Relaxed point defects in SiGa2S2 (R3m)

Each is one defect in a periodic cell, named by the atoms that it adds and removes. Nearby atoms may have rearranged, and its site needn't be the most stable one. Unless it was free, the lattice is the bulk crystal's, which may come from another functional.

One Ga vacancy (Ga27S28Si14, charge +1), loosely relaxed in r2SCAN+rVV10:
69
Lattice="-7.2966 -6.319 0 1.8241 -9.4786 0 -3.6483 -2.1063 18.5789" pbc="T T T"
Si -5.464 -13.692 0.401
Si -3.638 -10.533 0.405
Si 0.009 -10.531 0.4
Si -5.464 -7.373 0.397
Si -1.812 -7.368 0.398
Si -3.634 -4.214 0.403
Si 0.008 -4.212 0.396
Ga -5.479 -13.699 2.801
Ga -3.654 -10.535 2.805
Ga -0.002 -10.543 2.803
Ga -5.485 -7.38 2.794
Ga -1.831 -7.374 2.8
Ga -3.65 -4.221 2.806
Ga -0.005 -4.214 2.797
S -5.481 -11.584 3.831
S -1.83 -11.584 3.834
S -7.298 -8.425 3.837
S -3.659 -8.418 3.829
S -0.007 -8.427 3.831
S -5.478 -5.269 3.831
S -1.823 -5.264 3.836
S -3.767 -4.309 7.034
S -5.514 -13.72 7.116
S -3.725 -10.509 7.053
S -1.952 -7.422 7.072
S -1.815 -1.177 7.231
S -7.41 -10.428 7.305
S -5.766 -7.527 7.634
Ga -7.384 -14.78 8.008
Ga -1.942 -11.647 8.037
Ga -5.531 -11.578 8.068
Ga -1.942 -5.317 8.093
Ga -3.7 -8.478 8.266
Ga -5.527 -5.261 8.258
Ga -7.57 -8.517 8.879
Ga -7.205 -14.71 10.455
Ga -1.777 -11.587 10.45
Ga -5.389 -11.508 10.518
Ga -1.772 -5.231 10.527
Ga -3.601 -8.339 10.692
Ga -5.358 -5.27 10.694
S -8.752 -7.501 10.884
S -7.231 -10.199 10.99
S -5.453 -13.628 11.515
S -3.54 -10.527 11.576
S -5.363 -7.32 11.623
S -1.655 -7.349 11.562
S -3.533 -4.131 11.609
S -5.458 -9.488 14.642
S -7.287 -6.319 14.638
S -7.278 -12.636 14.655
S -3.634 -12.648 14.658
S -9.096 -9.476 14.651
S -1.804 -9.488 14.652
S -3.624 -6.325 14.659
Ga -9.1 -13.691 15.68
Ga -5.458 -13.693 15.68
Ga -7.276 -10.524 15.683
Ga -3.637 -10.53 15.675
Ga -9.098 -7.368 15.683
Ga -5.462 -7.37 15.661
Ga -3.623 -4.21 15.676
Si -9.119 -13.696 18.08
Si -5.473 -13.697 18.082
Si -7.294 -10.537 18.084
Si -3.648 -10.536 18.076
Si -9.119 -7.375 18.083
Si -5.472 -7.375 18.068
Si -3.649 -4.216 18.075

One Ga vacancy (Ga27S28Si14, charge -1), loosely relaxed in r2SCAN+rVV10:
69
Lattice="-7.2966 -6.319 0 1.8241 -9.4786 0 -3.6483 -2.1063 18.5789" pbc="T T T"
Si -5.472 -13.696 0.396
Si -3.648 -10.536 0.395
Si 0.002 -10.537 0.388
Si -5.475 -7.379 0.394
Si -1.823 -7.376 0.398
Si -3.647 -4.217 0.4
Si 0.002 -4.215 0.392
Ga -5.47 -13.698 2.796
Ga -3.647 -10.532 2.795
Ga 0.009 -10.544 2.788
Ga -5.481 -7.378 2.792
Ga -1.822 -7.376 2.797
Ga -3.644 -4.215 2.799
Ga 0.004 -4.207 2.791
S -5.474 -11.58 3.824
S -1.82 -11.577 3.826
S -7.295 -8.422 3.842
S -3.654 -8.416 3.825
S 0.003 -8.433 3.822
S -5.469 -5.268 3.829
S -1.816 -5.261 3.825
S -5.491 -13.692 6.97
S -3.623 -10.533 6.987
S -1.824 -7.384 6.954
S -3.656 -4.227 6.984
S -7.289 -10.364 7.436
S -1.645 -1.144 7.446
S -5.647 -7.488 7.454
Ga -7.304 -14.7 8.08
Ga -5.433 -11.608 8.075
Ga -1.845 -11.604 8.083
Ga -3.606 -8.432 8.078
Ga -1.854 -5.299 8.073
Ga -5.485 -5.227 8.074
Ga -7.292 -8.397 9.292
Ga -7.31 -14.7 10.504
Ga -5.431 -11.595 10.501
Ga -1.846 -11.607 10.504
Ga -3.608 -8.43 10.501
Ga -1.844 -5.296 10.504
Ga -5.494 -5.218 10.498
S -7.285 -10.345 11.143
S -8.951 -7.458 11.148
S -5.642 -7.475 11.129
S -5.499 -13.678 11.604
S -3.621 -10.529 11.596
S -1.829 -7.378 11.627
S -3.656 -4.238 11.588
S -7.297 -12.632 14.674
S -3.646 -12.64 14.679
S -9.113 -9.476 14.662
S -5.471 -9.479 14.661
S -1.814 -9.487 14.672
S -7.293 -6.323 14.662
S -3.657 -6.332 14.67
Ga -9.121 -13.69 15.698
Ga -5.474 -13.69 15.7
Ga -7.294 -10.52 15.705
Ga -3.648 -10.523 15.701
Ga -9.11 -7.369 15.706
Ga -5.48 -7.373 15.706
Ga -3.64 -4.211 15.691
Si -9.117 -13.688 18.098
Si -5.471 -13.689 18.099
Si -7.293 -10.526 18.102
Si -3.646 -10.526 18.099
Si -9.116 -7.369 18.103
Si -5.47 -7.368 18.103
Si -3.644 -4.209 18.089

One Ga vacancy (Ga27S28Si14, charge -3), relaxed in r2SCAN+rVV10:
69
Lattice="-7.2966 -6.319 0 1.8241 -9.4786 0 -3.6483 -2.1063 18.5789" pbc="T T T"
Si -5.483 -13.693 0.342
Si 0.107 -10.6 0.345
Si -3.648 -10.526 0.342
Si -5.6 -7.439 0.334
Si -3.648 -4.22 0.339
Si 0.002 -4.086 0.342
Si -1.829 -7.377 0.357
Ga -5.479 -13.69 2.732
Ga -3.649 -10.535 2.731
Ga 0.002 -10.537 2.728
Ga -5.49 -7.385 2.721
Ga -1.828 -7.375 2.74
Ga -3.651 -4.221 2.729
Ga -0.003 -4.204 2.726
S -5.469 -11.577 3.814
S -1.837 -11.592 3.81
S -7.305 -8.421 3.84
S -3.645 -8.427 3.814
S -0.002 -8.406 3.823
S -5.48 -5.252 3.807
S -1.838 -5.265 3.816
S -5.467 -13.694 7.106
S -7.296 -10.541 7.114
S -3.647 -10.529 7.119
S -0.002 -10.543 7.105
S -5.478 -7.373 7.119
S -1.83 -7.37 7.1
S -3.647 -4.216 7.115
Ga -7.3 -14.742 8.142
Ga -5.47 -11.583 8.168
Ga -1.825 -11.58 8.171
Ga -7.302 -8.427 8.167
Ga -3.648 -8.411 8.169
Ga -5.472 -5.258 8.172
Ga -1.824 -5.263 8.171
Ga -7.301 -14.74 10.583
Ga -5.475 -11.583 10.619
Ga -1.834 -11.581 10.624
Ga -7.303 -8.418 10.618
Ga -3.65 -8.417 10.62
Ga -5.476 -5.257 10.623
Ga -1.829 -5.26 10.623
S -5.487 -13.699 11.637
S -7.297 -10.534 11.643
S -3.656 -10.528 11.649
S -9.127 -7.364 11.636
S -5.479 -7.375 11.645
S -1.817 -7.38 11.637
S -3.654 -4.213 11.657
S -3.727 -12.593 14.599
S -9.035 -9.438 14.592
S -3.642 -6.395 14.603
S -7.351 -12.651 14.742
S -1.779 -9.526 14.749
S -7.269 -6.271 14.747
S -5.467 -9.47 14.75
Ga -9.226 -13.671 15.688
Ga -5.406 -13.593 15.688
Ga -3.652 -10.625 15.676
Ga -7.373 -10.473 15.674
Ga -9.069 -7.476 15.686
Ga -5.378 -7.313 15.68
Si -3.658 -4.208 17.741
Si -9.154 -13.669 18.095
Si -5.442 -13.662 18.094
Si -3.658 -10.571 18.091
Si -7.335 -10.495 18.089
Si -9.119 -7.403 18.092
Si -5.428 -7.352 18.092

One Ga vacancy (Ga27S28Si14, charge -2, atomic moments summing to 0.5 μB), relaxed in r2SCAN+rVV10:
69
Lattice="-7.2966 -6.319 0 1.8241 -9.4786 0 -3.6483 -2.1063 18.5789" pbc="T T T"
Si -0.03 -10.518 0.35
Si -5.46 -7.37 0.333
Si -0.013 -4.235 0.345
Si -5.472 -13.697 0.363
Si -3.66 -10.534 0.366
Si -1.83 -7.372 0.382
Si -3.65 -4.208 0.365
Ga -5.482 -13.694 2.748
Ga -3.653 -10.54 2.75
Ga -0.019 -10.528 2.747
Ga -5.473 -7.377 2.734
Ga -0.005 -4.237 2.743
Ga -1.83 -7.38 2.766
Ga -3.658 -4.225 2.75
S -5.471 -11.587 3.827
S -1.837 -11.59 3.821
S -7.307 -8.426 3.781
S -3.655 -8.429 3.823
S -0.004 -8.415 3.835
S -5.487 -5.259 3.82
S -1.834 -5.265 3.828
S -5.473 -13.685 7.099
S -7.297 -10.532 7.107
S -3.646 -10.529 7.106
S -0.007 -10.536 7.105
S -5.474 -7.373 7.115
S -1.828 -7.369 7.104
S -3.655 -4.219 7.111
Ga -7.297 -14.738 8.143
Ga -5.471 -11.574 8.153
Ga -1.828 -11.58 8.16
Ga -7.303 -8.418 8.157
Ga -3.647 -8.414 8.16
Ga -5.483 -5.256 8.162
Ga -1.824 -5.256 8.16
Ga -7.306 -14.739 10.583
Ga -5.481 -11.58 10.596
Ga -1.831 -11.58 10.607
Ga -7.304 -8.42 10.602
Ga -3.654 -8.411 10.605
Ga -5.467 -5.251 10.606
Ga -1.836 -5.254 10.607
S -5.481 -13.696 11.614
S -7.303 -10.533 11.622
S -3.657 -10.531 11.62
S -9.124 -7.369 11.621
S -5.483 -7.368 11.622
S -1.825 -7.374 11.622
S -3.651 -4.207 11.643
S -7.334 -12.645 14.697
S -3.617 -12.646 14.736
S -9.081 -9.476 14.674
S -5.459 -9.481 14.686
S -1.785 -9.521 14.708
S -7.268 -6.275 14.704
S -3.642 -6.324 14.697
Ga -7.343 -10.479 15.646
Ga -9.065 -7.456 15.649
Ga -5.397 -7.338 15.644
Ga -9.203 -13.68 15.652
Ga -5.417 -13.603 15.652
Ga -3.65 -10.599 15.651
Si -9.117 -13.697 18.06
Si -5.494 -13.685 18.057
Si -7.278 -10.532 18.056
Si -3.656 -10.506 18.062
Si -9.112 -7.355 18.057
Si -5.492 -7.38 18.055
Si -3.663 -4.207 18.119

One Si vacancy (Ga28S28Si13, charge +2), loosely relaxed in r2SCAN+rVV10:
69
Lattice="-7.2966 -6.319 0 1.8241 -9.4786 0 -3.6483 -2.1063 18.5789" pbc="T T T"
Si -5.558 -13.572 0.399
Si -3.572 -10.508 0.414
Si -1.724 -7.37 0.402
Si -3.667 -4.382 0.425
Si -5.652 -7.582 0.507
Si -0.008 -3.468 0.472
Si -1.628 -1.405 0.495
Ga -5.484 -13.641 2.8
Ga -3.622 -10.497 2.816
Ga -1.804 -7.353 2.804
Ga -3.646 -4.222 2.82
Ga 0.062 -10.57 2.916
Ga -5.517 -7.381 2.929
Ga 0.009 -4.053 2.858
S -1.824 -11.588 3.841
S -5.48 -11.516 3.802
S -3.623 -8.385 3.849
S 0.014 -8.413 3.819
S -5.493 -5.228 3.832
S -1.784 -5.229 3.804
S -7.283 -8.374 4.07
S -5.469 -13.705 7.087
S -7.3 -10.555 7.105
S -3.648 -10.536 7.094
S -0.014 -10.545 7.096
S -5.481 -7.379 7.11
S -1.826 -7.376 7.091
S -3.651 -4.221 7.097
Ga -7.298 -14.747 8.12
Ga -5.466 -11.594 8.131
Ga -1.834 -11.593 8.124
Ga -7.31 -8.437 8.131
Ga -3.648 -8.424 8.132
Ga -5.471 -5.262 8.124
Ga -1.836 -5.269 8.126
Ga -7.307 -14.746 10.558
Ga -5.462 -11.588 10.57
Ga -1.84 -11.51 10.575
Ga -7.322 -8.441 10.568
Ga -3.66 -8.417 10.571
Ga -5.553 -5.311 10.573
Ga -1.763 -5.3 10.576
S -5.494 -13.703 11.621
S -7.284 -10.548 11.626
S -3.658 -10.522 11.634
S -9.132 -7.371 11.62
S -5.499 -7.394 11.619
S -1.823 -7.384 11.621
S -3.66 -4.223 11.659
Ga -3.646 -4.232 14.099
S -9.007 -9.439 14.547
S -3.664 -6.476 14.507
S -3.763 -12.619 14.565
S -7.27 -12.667 14.704
S -7.32 -6.388 14.717
S -5.445 -9.504 14.782
S -1.833 -9.466 14.753
Ga -5.455 -13.769 15.72
Ga -9.127 -13.619 15.713
Ga -7.3 -10.57 15.72
Ga -9.173 -7.415 15.742
Ga -5.466 -7.353 15.732
Ga -3.612 -10.583 15.757
Si -5.449 -13.828 18.121
Si -9.237 -13.465 18.116
Si -7.349 -10.483 18.118
Si -9.278 -7.521 18.14
Si -5.318 -7.273 18.132
Si -3.581 -10.788 18.152

One Si vacancy (Ga28S28Si13, charge -2), loosely relaxed in r2SCAN+rVV10:
69
Lattice="-7.2966 -6.319 0 1.8241 -9.4786 0 -3.6483 -2.1063 18.5789" pbc="T T T"
Si -6.335 -7.869 0.056
Si -3.473 -10.483 0.342
Si -5.515 -13.689 0.366
Si 0.378 -10.582 0.42
Si -1.983 -7.306 0.373
Si -3.715 -4.318 0.356
Si 0.206 -3.918 0.405
Ga -5.641 -7.491 2.524
Ga -3.626 -10.528 2.739
Ga -3.68 -4.256 2.749
Ga -5.483 -13.702 2.759
Ga 0.027 -10.573 2.803
Ga -1.886 -7.389 2.765
Ga 0.018 -4.201 2.789
S -5.505 -5.341 3.742
S -5.438 -11.592 3.82
S -1.838 -11.619 3.808
S -3.734 -8.421 3.761
S -0.04 -8.414 3.815
S -1.837 -5.275 3.808
S -7.342 -8.466 3.96
S -5.47 -13.698 7.053
S -7.295 -10.541 7.061
S -3.644 -10.531 7.055
S -0.003 -10.536 7.061
S -5.472 -7.375 7.059
S -1.827 -7.378 7.053
S -3.645 -4.217 7.053
Ga -7.297 -14.74 8.094
Ga -5.467 -11.584 8.094
Ga -1.827 -11.585 8.099
Ga -7.296 -8.423 8.095
Ga -3.65 -8.421 8.1
Ga -5.47 -5.262 8.096
Ga -1.825 -5.267 8.098
Ga -7.298 -14.738 10.54
Ga -5.468 -11.58 10.539
Ga -1.828 -11.584 10.545
Ga -7.296 -8.419 10.543
Ga -3.648 -8.42 10.546
Ga -5.473 -5.259 10.541
Ga -1.826 -5.26 10.543
S -5.473 -13.691 11.579
S -7.292 -10.536 11.574
S -3.648 -10.532 11.582
S -9.122 -7.371 11.574
S -5.472 -7.371 11.582
S -1.822 -7.37 11.582
S -3.651 -4.217 11.58
S -9.042 -9.419 14.607
S -7.222 -12.625 14.734
S -1.819 -9.462 14.732
S -5.435 -9.429 14.743
S -7.253 -6.295 14.742
S -3.545 -12.621 14.756
S -3.579 -6.247 14.777
Ga -9.08 -13.661 15.772
Ga -5.37 -13.652 15.769
Ga -7.298 -10.472 15.75
Ga -3.643 -10.529 15.791
Ga -9.101 -7.374 15.766
Ga -5.394 -7.305 15.782
Ga -3.465 -4.082 16.079
Si -7.614 -10.453 18.138
Si -9.032 -13.661 18.165
Si -5.248 -13.725 18.16
Si -3.768 -10.562 18.19
Si -9.269 -7.632 18.154
Si -5.343 -7.231 18.178

One Si vacancy (Ga28S28Si13, charge +1, atomic moments summing to 0.4 μB), loosely relaxed in r2SCAN+rVV10:
69
Lattice="-7.2966 -6.319 0 1.8241 -9.4786 0 -3.6483 -2.1063 18.5789" pbc="T T T"
Si -5.52 -13.62 0.376
Si -3.577 -10.514 0.393
Si -1.72 -7.306 0.375
Si -3.689 -4.406 0.405
Si 0.034 -3.425 0.401
Si 0.155 -10.853 0.489
Si -5.683 -7.704 0.451
Ga -5.486 -13.653 2.775
Ga -3.626 -10.499 2.792
Ga -1.805 -7.332 2.775
Ga -3.655 -4.221 2.796
Ga 0.007 -4.031 2.783
Ga 0.018 -10.549 2.88
Ga -5.525 -7.388 2.859
S -1.847 -11.595 3.846
S -5.497 -11.513 3.766
S -3.629 -8.376 3.82
S 0 -8.394 3.819
S -5.496 -5.246 3.814
S -1.778 -5.205 3.777
S -7.298 -8.36 4.027
S -5.469 -13.706 7.089
S -7.303 -10.554 7.107
S -3.65 -10.539 7.097
S -0.019 -10.545 7.099
S -5.48 -7.377 7.111
S -1.827 -7.375 7.093
S -3.652 -4.225 7.094
Ga -7.299 -14.746 8.122
Ga -5.47 -11.595 8.133
Ga -1.837 -11.599 8.128
Ga -7.311 -8.434 8.13
Ga -3.648 -8.426 8.132
Ga -5.47 -5.262 8.131
Ga -1.838 -5.268 8.131
Ga -7.306 -14.747 10.561
Ga -5.465 -11.588 10.571
Ga -1.842 -11.525 10.581
Ga -7.32 -8.441 10.568
Ga -3.663 -8.417 10.572
Ga -5.536 -5.301 10.582
Ga -1.78 -5.297 10.585
S -5.492 -13.702 11.622
S -7.288 -10.55 11.625
S -3.66 -10.522 11.632
S -9.131 -7.374 11.618
S -5.5 -7.391 11.621
S -1.825 -7.388 11.621
S -3.659 -4.222 11.677
Ga -3.638 -4.236 14.192
S -3.646 -6.475 14.53
S -3.752 -12.621 14.595
S -8.995 -9.449 14.553
S -7.261 -12.671 14.722
S -7.322 -6.386 14.722
S -5.439 -9.496 14.781
S -1.824 -9.474 14.759
Ga -5.456 -13.776 15.765
Ga -9.103 -13.64 15.772
Ga -7.28 -10.574 15.75
Ga -3.609 -10.564 15.796
Ga -9.168 -7.419 15.771
Ga -5.469 -7.349 15.758
Si -7.302 -10.466 18.14
Si -5.293 -7.185 18.14
Si -5.458 -13.829 18.158
Si -9.225 -13.506 18.164
Si -3.608 -10.761 18.187
Si -9.26 -7.595 18.161

One Si vacancy (Ga28S28Si13, charge -1, atomic moments summing to 0.6 μB), relaxed in r2SCAN+rVV10:
69
Lattice="-7.2966 -6.319 0 1.8241 -9.4786 0 -3.6483 -2.1063 18.5789" pbc="T T T"
Si -6.34 -7.882 0.023
Si -5.52 -13.69 0.381
Si 0.347 -10.581 0.371
Si -3.474 -10.497 0.363
Si -1.974 -7.295 0.404
Si -3.718 -4.328 0.368
Si 0.209 -3.935 0.411
Ga -5.607 -7.517 2.524
Ga -3.611 -10.568 2.749
Ga -5.487 -13.723 2.763
Ga 0.036 -10.589 2.772
Ga -1.869 -7.397 2.785
Ga -3.656 -4.266 2.754
Ga 0.033 -4.246 2.789
S -3.741 -8.439 3.73
S -5.495 -5.392 3.689
S -5.422 -11.623 3.825
S -1.807 -11.631 3.803
S -0.036 -8.452 3.803
S -1.82 -5.287 3.819
S -7.307 -8.467 3.887
S -5.47 -13.699 7.049
S -3.644 -10.532 7.046
S -1.826 -7.38 7.048
S -3.647 -4.218 7.044
S -7.295 -10.537 7.052
S 0.001 -10.536 7.055
S -5.472 -7.375 7.051
Ga -7.296 -14.741 8.092
Ga -5.468 -11.582 8.086
Ga -1.826 -11.585 8.09
Ga -7.294 -8.423 8.092
Ga -3.651 -8.422 8.093
Ga -5.468 -5.263 8.091
Ga -1.825 -5.267 8.087
Ga -7.299 -14.738 10.537
Ga -5.471 -11.577 10.529
Ga -1.828 -11.583 10.535
Ga -7.295 -8.416 10.538
Ga -3.647 -8.419 10.537
Ga -5.472 -5.258 10.534
Ga -1.828 -5.259 10.532
S -5.472 -13.688 11.574
S -7.296 -10.533 11.569
S -3.65 -10.533 11.576
S -9.124 -7.372 11.573
S -5.468 -7.369 11.578
S -1.824 -7.367 11.578
S -3.65 -4.214 11.575
S -7.218 -12.594 14.748
S -9.084 -9.42 14.684
S -5.456 -9.409 14.747
S -1.835 -9.422 14.734
S -7.267 -6.286 14.736
S -3.528 -12.606 14.822
S -3.587 -6.176 14.867
Ga -5.393 -13.655 15.772
Ga -9.065 -13.637 15.789
Ga -7.295 -10.458 15.776
Ga -3.652 -10.475 15.797
Ga -9.117 -7.323 15.774
Ga -5.426 -7.296 15.799
Ga -3.495 -4.051 16.054
Si -9.026 -13.669 18.171
Si -5.272 -13.747 18.151
Si -7.587 -10.463 18.172
Si -3.773 -10.545 18.185
Si -9.278 -7.625 18.153
Si -5.35 -7.234 18.185

One S vacancy (Ga28S27Si14, charge +2), relaxed in r2SCAN+rVV10:
69
Lattice="-7.2966 -6.319 0 1.8241 -9.4786 0 -3.6483 -2.1063 18.5789" pbc="T T T"
Si -5.497 -13.683 0.433
Si -3.665 -10.51 0.429
Si 0.023 -10.52 0.42
Si -5.48 -7.404 0.433
Si -1.819 -7.403 0.426
Si -3.646 -4.217 0.418
Si 0.03 -4.215 0.429
Ga -5.481 -13.69 2.845
Ga -3.65 -10.523 2.842
Ga 0.006 -10.525 2.838
Ga -5.471 -7.383 2.844
Ga -1.822 -7.385 2.841
Ga -3.645 -4.216 2.84
Ga 0.008 -4.216 2.842
S -1.821 -11.58 3.83
S -7.298 -8.423 3.847
S -5.472 -5.261 3.834
S -1.822 -5.266 3.835
S -5.467 -11.579 3.852
S -3.647 -8.416 3.859
S 0.002 -8.423 3.858
S -5.474 -13.706 7.028
S -7.298 -10.545 7.031
S -3.653 -10.546 7.039
S -0.003 -10.543 7.03
S -5.478 -7.386 7.024
S -1.831 -7.382 7.035
S -3.653 -4.222 7.03
Ga -7.3 -14.748 8.066
Ga -5.479 -11.596 8.071
Ga -1.825 -11.591 8.071
Ga -7.299 -8.43 8.066
Ga -3.657 -8.43 8.07
Ga -5.475 -5.275 8.065
Ga -1.829 -5.267 8.069
Ga -7.3 -14.749 10.503
Ga -5.48 -11.596 10.513
Ga -1.822 -11.583 10.511
Ga -7.301 -8.424 10.504
Ga -3.663 -8.423 10.51
Ga -5.481 -5.269 10.504
Ga -1.829 -5.268 10.507
S -5.481 -13.711 11.564
S -7.302 -10.538 11.555
S -3.654 -10.54 11.55
S -9.115 -7.376 11.562
S -5.487 -7.373 11.563
S -1.828 -7.382 11.551
S -3.656 -4.222 11.552
S -3.648 -12.668 14.62
S -7.286 -12.596 14.637
S -9.164 -9.461 14.629
S -5.47 -9.464 14.624
S -1.796 -9.484 14.629
S -3.612 -6.348 14.637
Ga -9.057 -13.69 15.717
Ga -7.328 -10.459 15.712
Ga -3.642 -10.536 15.67
Ga -3.674 -4.26 15.716
Ga -5.476 -13.302 15.843
Ga -5.131 -7.556 15.846
Ga -9.447 -7.559 15.856
Si -9.1 -13.691 18.111
Si -7.296 -10.511 18.107
Si -3.643 -10.526 18.088
Si -3.652 -4.221 18.112
Si -5.472 -13.678 18.189
Si -9.128 -7.375 18.201
Si -5.459 -7.373 18.192

One S vacancy (Ga28S27Si14, charge -2), loosely relaxed in r2SCAN+rVV10:
69
Lattice="-7.2966 -6.319 0 1.8241 -9.4786 0 -3.6483 -2.1063 18.5789" pbc="T T T"
Si -5.397 -13.686 0.319
Si -5.445 -7.307 0.313
Si -3.65 -10.523 0.394
Si 0.005 -10.521 0.372
Si -1.796 -7.345 0.36
Si -3.603 -4.156 0.438
Si 0.006 -4.208 0.387
Ga -5.425 -13.676 2.724
Ga -5.447 -7.332 2.721
Ga -3.649 -10.518 2.781
Ga 0.018 -10.516 2.761
Ga -1.802 -7.36 2.751
Ga -3.61 -4.173 2.805
Ga 0.022 -4.199 2.779
S -5.46 -11.583 3.845
S -7.26 -8.389 3.82
S -3.64 -8.389 3.819
S 0.041 -8.393 3.806
S -5.449 -5.24 3.835
S -1.808 -11.533 3.866
S -1.795 -5.254 3.853
S -5.477 -13.701 7.094
S -7.301 -10.546 7.093
S -3.651 -10.543 7.101
S -0.005 -10.538 7.092
S -5.481 -7.381 7.092
S -1.834 -7.389 7.094
S -3.653 -4.223 7.097
Ga -7.302 -14.745 8.138
Ga -5.478 -11.589 8.144
Ga -1.825 -11.589 8.143
Ga -7.304 -8.431 8.133
Ga -3.661 -8.43 8.141
Ga -5.478 -5.27 8.14
Ga -1.83 -5.275 8.138
Ga -7.315 -14.753 10.576
Ga -5.482 -11.593 10.586
Ga -1.833 -11.592 10.586
Ga -7.308 -8.429 10.569
Ga -3.664 -8.435 10.583
Ga -5.482 -5.268 10.58
Ga -1.838 -5.267 10.579
S -5.492 -13.713 11.616
S -7.307 -10.54 11.603
S -3.656 -10.547 11.617
S -9.122 -7.383 11.614
S -5.493 -7.382 11.612
S -1.843 -7.383 11.604
S -3.662 -4.224 11.619
S -7.477 -12.609 14.641
S -3.759 -12.795 14.735
S -5.418 -9.648 14.689
S -1.676 -9.558 14.744
S -9.14 -9.428 14.743
S -3.875 -6.405 14.71
Ga -5.779 -13.957 15.647
Ga -5.875 -7.515 15.643
Ga -8.419 -6.961 15.629
Ga -9.257 -13.749 15.651
Ga -3.574 -10.656 15.683
Ga -7.357 -10.553 15.675
Ga -3.67 -4.262 15.676
Si -9.004 -7.294 18.001
Si -9.122 -13.662 18.068
Si -5.477 -13.639 18.074
Si -7.269 -10.522 18.087
Si -3.605 -10.513 18.087
Si -5.466 -7.335 18.073
Si -3.629 -4.196 18.088

One S vacancy (Ga28S27Si14, charge -1, atomic moments summing to 0.5 μB), relaxed in r2SCAN+rVV10:
69
Lattice="-7.2966 -6.319 0 1.8241 -9.4786 0 -3.6483 -2.1063 18.5789" pbc="T T T"
Si -5.423 -13.693 0.344
Si -5.447 -7.337 0.344
Si -3.655 -10.538 0.381
Si -0.003 -10.532 0.365
Si -1.807 -7.36 0.359
Si -0.003 -4.207 0.376
Si -3.633 -4.188 0.485
Ga -5.442 -13.687 2.744
Ga -5.456 -7.35 2.742
Ga -3.644 -10.524 2.775
Ga 0.002 -10.534 2.759
Ga -1.813 -7.367 2.755
Ga 0.005 -4.21 2.773
Ga -3.633 -4.195 2.852
S -5.464 -11.581 3.819
S -7.279 -8.405 3.806
S -3.644 -8.401 3.813
S 0.021 -8.412 3.793
S -5.474 -5.262 3.849
S -1.819 -11.546 3.862
S -1.801 -5.269 3.851
S -5.482 -13.703 7.08
S -7.3 -10.546 7.082
S -3.657 -10.545 7.085
S -0.009 -10.543 7.076
S -5.479 -7.387 7.078
S -1.834 -7.387 7.083
S -3.66 -4.222 7.088
Ga -7.304 -14.751 8.122
Ga -5.479 -11.593 8.132
Ga -1.83 -11.586 8.129
Ga -7.305 -8.43 8.118
Ga -3.659 -8.434 8.128
Ga -5.485 -5.274 8.125
Ga -1.832 -5.271 8.124
Ga -7.314 -14.744 10.562
Ga -5.484 -11.594 10.574
Ga -1.831 -11.594 10.572
Ga -7.307 -8.43 10.556
Ga -3.67 -8.432 10.571
Ga -5.479 -5.268 10.566
Ga -1.838 -5.27 10.565
S -5.486 -13.714 11.607
S -7.309 -10.542 11.594
S -3.656 -10.546 11.603
S -9.121 -7.377 11.595
S -5.496 -7.378 11.605
S -1.846 -7.383 11.598
S -3.657 -4.225 11.608
S -3.717 -12.736 14.714
S -7.4 -12.625 14.662
S -5.413 -9.544 14.696
S -1.665 -9.532 14.732
S -9.09 -9.396 14.731
S -3.816 -6.344 14.72
Ga -5.657 -13.919 15.665
Ga -9.214 -13.719 15.665
Ga -3.573 -10.605 15.696
Ga -7.3 -10.538 15.682
Ga -5.794 -7.411 15.684
Ga -8.599 -7.103 15.663
Ga -3.647 -4.201 15.693
Si -9.132 -13.677 18.072
Si -5.479 -13.694 18.097
Si -7.276 -10.533 18.087
Si -3.616 -10.52 18.091
Si -9.035 -7.321 18.055
Si -5.496 -7.337 18.106
Si -3.628 -4.193 18.092

One interstitial Ga atom (Ga29S28Si14, charge -3), loosely relaxed in r2SCAN+rVV10:
71
Lattice="-7.2966 -6.319 0 1.8241 -9.4786 0 -3.6483 -2.1063 18.5789" pbc="T T T"
Si -1.905 -7.367 0.342
Si -3.658 -4.229 0.333
Si -3.703 -10.558 0.384
Si -0.054 -10.543 0.358
Si -5.518 -7.401 0.352
Si -0.023 -4.263 0.356
Si -5.534 -13.702 0.569
Ga -0.118 -10.506 2.734
Ga -5.465 -7.45 2.726
Ga -2.016 -7.328 2.708
Ga -3.454 -4.238 2.704
Ga 0.108 -4.196 2.737
Ga -3.655 -10.595 2.778
Ga -5.425 -13.809 3.065
S -0.341 -8.438 3.708
S -1.84 -11.654 3.787
S -5.474 -11.551 3.841
S -3.744 -8.513 3.794
S -7.384 -8.312 3.793
S -5.017 -5.462 3.801
S -1.688 -5.252 3.772
Ga -5.44 -15.436 5.274
S -3.523 -10.673 6.91
S -5.613 -7.139 6.912
S -7.297 -10.463 7.07
S 0 -10.43 7.13
S -1.945 -7.386 7.089
S -3.573 -4.191 7.115
S -5.516 -13.559 7.233
Ga -1.804 -11.546 8.126
Ga -5.413 -11.294 8.131
Ga -7.208 -8.357 8.094
Ga -1.803 -5.329 8.123
Ga -5.452 -5.167 8.125
Ga -7.446 -14.641 8.185
Ga -4.012 -8.641 8.169
Ga -5.358 -11.428 10.544
Ga -7.153 -8.327 10.506
Ga -3.368 -8.345 10.527
Ga -7.271 -14.617 10.607
Ga -1.768 -11.488 10.558
Ga -5.373 -5.214 10.551
Ga -1.707 -5.232 10.569
S -5.364 -13.606 11.543
S -7.205 -10.414 11.568
S -9.038 -7.291 11.56
S -5.347 -7.316 11.562
S -3.547 -4.15 11.567
S -3.555 -10.475 11.661
S -1.638 -7.212 11.806
S -7.315 -12.647 14.639
S -3.673 -12.666 14.663
S -9.168 -9.466 14.694
S -5.506 -9.507 14.664
S -1.881 -9.5 14.689
S -7.381 -6.316 14.661
S -3.669 -6.343 14.667
Ga -9.141 -13.707 15.721
Ga -5.516 -13.687 15.693
Ga -7.346 -10.551 15.685
Ga -3.704 -10.549 15.749
Ga -5.531 -7.383 15.657
Ga -3.693 -4.235 15.709
Ga -9.187 -7.356 15.761
Si -5.496 -7.38 18.023
Si -9.149 -13.765 18.101
Si -5.525 -13.689 18.07
Si -7.347 -10.561 18.061
Si -3.668 -10.5 18.144
Si -3.698 -4.241 18.09
Si -9.206 -7.351 18.158
